Relaxed structures from a DFT study of Si at the Σ17 (410)[001] symmetric tilt grain boundary in fcc Cu

They can include metastable forms and reference structures, such as a clean host or a free molecule. Learned potentials proposed many of the starting structures, and made any amorphous part.

A bicrystal and its third vector (Cu161Si), relaxed in r2SCAN:
162
Lattice="5.3635 -7.3714 0.0004 5.3635 7.3714 -0.0004 0 -0.0012 23.9922" pbc="T T T"
Cu 3.583 -4.212 0
Cu 7.158 -4.213 0
Cu 1.794 -2.364 0.001
Cu 5.37 -2.364 -0.001
Cu 8.944 -2.364 -0.001
Cu 3.584 -0.56 0
Cu 7.157 -0.561 -0.001
Cu 5.368 3.159 0.002
Cu 5.367 6.811 0
Cu 5.366 -5.791 1.154
Cu 3.583 1.58 1.154
Cu 7.157 1.578 1.155
Cu 1.793 -0.204 1.533
Cu 5.371 -0.205 1.536
Cu 8.943 -0.205 1.536
Cu 3.581 -2.042 1.857
Cu 7.157 -2.042 1.858
Cu 5.369 5.329 1.857
Cu 5.368 -3.658 2.199
Cu 3.582 3.713 2.198
Cu 7.157 3.711 2.205
Cu 1.793 2.008 2.739
Cu 5.37 2.007 2.744
Cu 8.943 2.007 2.744
Cu 5.367 -7.177 3.212
Cu 3.583 0.194 3.212
Cu 7.157 0.194 3.217
Cu 5.369 -1.55 3.625
Cu 8.944 -1.55 3.625
Cu 1.793 -1.549 3.625
Cu 7.156 -3.252 4.033
Cu 3.581 -3.25 4.035
Cu 5.369 4.122 4.034
Cu 5.368 -4.967 4.447
Cu 3.582 2.404 4.446
Cu 7.156 2.4 4.453
Cu 5.369 0.649 4.909
Cu 8.944 0.649 4.91
Cu 1.793 0.653 4.903
Cu 3.583 -1.098 5.367
Cu 7.156 -1.1 5.367
Cu 5.366 6.273 5.366
Cu 5.368 -2.828 5.792
Cu 3.581 4.543 5.791
Cu 7.156 4.546 5.797
Cu 3.58 -4.55 6.199
Cu 7.156 -4.548 6.196
Cu 5.369 2.821 6.198
Cu 5.368 -6.274 6.623
Cu 3.581 1.098 6.623
Cu 7.156 1.089 6.632
Cu 5.37 -0.658 7.091
Cu 8.942 -0.658 7.091
Cu 1.792 -0.646 7.077
Cu 3.592 -2.408 7.544
Cu 7.156 -2.414 7.536
Cu 5.357 4.963 7.543
Cu 5.367 -4.123 7.958
Cu 3.581 3.249 7.957
Cu 7.156 3.243 7.957
Cu 5.369 1.544 8.37
Cu 8.942 1.544 8.37
Cu 1.792 1.562 8.367
Cu 3.579 -0.198 8.775
Cu 7.156 -0.202 8.792
Cu 5.369 7.173 8.774
Cu 1.792 -2.006 9.211
Cu 5.369 -2.017 9.291
Cu 8.942 -2.017 9.291
Cu 3.577 -3.717 9.791
Cu 7.155 -3.698 9.83
Cu 5.371 3.655 9.791
Cu 5.367 -5.333 10.136
Cu 3.581 2.038 10.135
Cu 7.156 2.05 10.146
Cu 1.792 0.221 10.444
Cu 5.353 0.192 10.465
Cu 8.958 0.192 10.465
Cu 3.515 -1.583 10.843
Si 7.156 -1.555 10.819
Cu 5.433 5.788 10.843
Cu 5.364 -3.149 11.924
Cu 3.582 4.223 11.921
Cu 5.378 -6.814 12
Cu 7.156 0.542 11.987
Cu 3.57 0.558 12
Cu 1.792 2.345 12.017
Cu 5.358 2.361 11.996
Cu 8.952 2.361 11.996
Cu 7.155 4.195 12.066
Cu 7.157 -1.606 13.094
Cu 3.594 -1.583 13.155
Cu 5.355 5.788 13.155
Cu 1.792 0.191 13.543
Cu 5.364 0.209 13.536
Cu 8.948 0.209 13.536
Cu 7.156 2.037 13.844
Cu 5.372 -5.33 13.857
Cu 3.576 2.041 13.857
Cu 3.587 -3.715 14.194
Cu 7.156 -3.715 14.215
Cu 5.361 3.656 14.194
Cu 1.792 -2.016 14.736
Cu 5.381 -2.009 14.74
Cu 8.931 -2.009 14.74
Cu 3.584 -0.199 15.214
Cu 7.156 -0.208 15.193
Cu 5.365 7.172 15.213
Cu 1.793 1.544 15.625
Cu 5.371 1.546 15.62
Cu 8.941 1.547 15.62
Cu 5.367 -4.125 16.037
Cu 3.582 3.246 16.036
Cu 7.156 3.246 16.025
Cu 3.583 -2.407 16.445
Cu 5.366 4.964 16.445
Cu 7.156 -2.408 16.453
Cu 1.793 -0.657 16.904
Cu 5.372 -0.655 16.905
Cu 8.941 -0.655 16.905
Cu 5.366 -6.278 17.365
Cu 3.583 1.093 17.365
Cu 7.156 1.091 17.358
Cu 3.578 -4.55 17.791
Cu 7.156 -4.55 17.792
Cu 5.371 2.822 17.791
Cu 5.369 -2.829 18.199
Cu 3.581 4.543 18.199
Cu 7.156 4.541 18.197
Cu 3.582 -1.102 18.623
Cu 7.156 -1.102 18.626
Cu 5.368 6.27 18.623
Cu 1.793 0.648 19.081
Cu 5.37 0.648 19.081
Cu 8.944 0.648 19.081
Cu 5.368 -4.971 19.543
Cu 3.582 2.401 19.542
Cu 7.157 2.398 19.54
Cu 3.582 -3.254 19.958
Cu 7.157 -3.255 19.958
Cu 5.368 4.118 19.957
Cu 1.793 -1.552 20.367
Cu 5.369 -1.553 20.367
Cu 8.945 -1.552 20.367
Cu 5.369 -7.181 20.778
Cu 3.582 0.19 20.778
Cu 7.157 0.191 20.776
Cu 1.794 2.004 21.248
Cu 5.37 2.004 21.247
Cu 8.944 2.004 21.248
Cu 5.369 -3.662 21.793
Cu 3.582 3.71 21.792
Cu 7.157 3.709 21.787
Cu 3.582 -2.046 22.136
Cu 7.157 -2.046 22.133
Cu 5.369 5.325 22.136
Cu 1.794 -0.207 22.458
Cu 5.37 -0.208 22.455
Cu 8.944 -0.208 22.455
Cu 5.368 -5.794 22.837
Cu 3.583 1.577 22.836
Cu 7.156 1.577 22.838

A bicrystal and its third vector (Cu53Si), relaxed in r2SCAN:
54
Lattice="3.5757 0 0 -1.7878 7.3714 -0.0094 -0.0003 -0.0307 23.9998" pbc="T T T"
Cu 1.79 3.166 0.001
Cu 0.002 5.014 -0.004
Cu 1.79 6.819 -0.003
Cu 0.002 1.585 1.153
Cu 0.003 7.173 1.536
Cu 1.79 5.335 1.854
Cu 0.003 3.718 2.204
Cu 1.79 2.013 2.739
Cu 0.003 0.198 3.214
Cu 0.003 5.826 3.627
Cu 1.79 4.126 4.034
Cu 0.003 2.405 4.449
Cu 1.79 0.653 4.907
Cu 1.79 6.276 5.371
Cu 0.003 4.547 5.797
Cu 1.79 2.823 6.195
Cu 0.002 1.095 6.628
Cu 0.003 6.716 7.09
Cu 1.79 4.953 7.544
Cu 0.002 3.245 7.963
Cu 1.79 1.559 8.366
Cu 1.79 7.169 8.779
Cu 0.002 5.35 9.304
Cu 1.79 3.669 9.839
Cu 0.002 2.044 10.154
Cu 1.79 0.207 10.441
Si 1.791 5.815 10.818
Cu 0.002 4.158 11.942
Cu 0.002 0.506 11.999
Cu 1.79 2.296 12.027
Cu 1.79 5.71 13.092
Cu 1.79 0.15 13.553
Cu 0.002 1.986 13.862
Cu 1.79 3.603 14.218
Cu 0.002 5.298 14.731
Cu 1.79 7.098 15.198
Cu 1.79 1.485 15.629
Cu 0.002 3.188 16.043
Cu 1.79 4.907 16.453
Cu 0.002 6.656 16.904
Cu 0.002 1.032 17.363
Cu 1.79 2.766 17.796
Cu 0.002 4.488 18.206
Cu 1.79 6.217 18.627
Cu 1.79 0.597 19.082
Cu 0.002 2.346 19.547
Cu 1.79 4.066 19.964
Cu 0.002 5.77 20.371
Cu 0.002 0.141 20.781
Cu 1.79 1.953 21.256
Cu 0.002 3.658 21.792
Cu 1.79 5.275 22.141
Cu 0.002 7.113 22.46
Cu 0.002 1.525 22.843
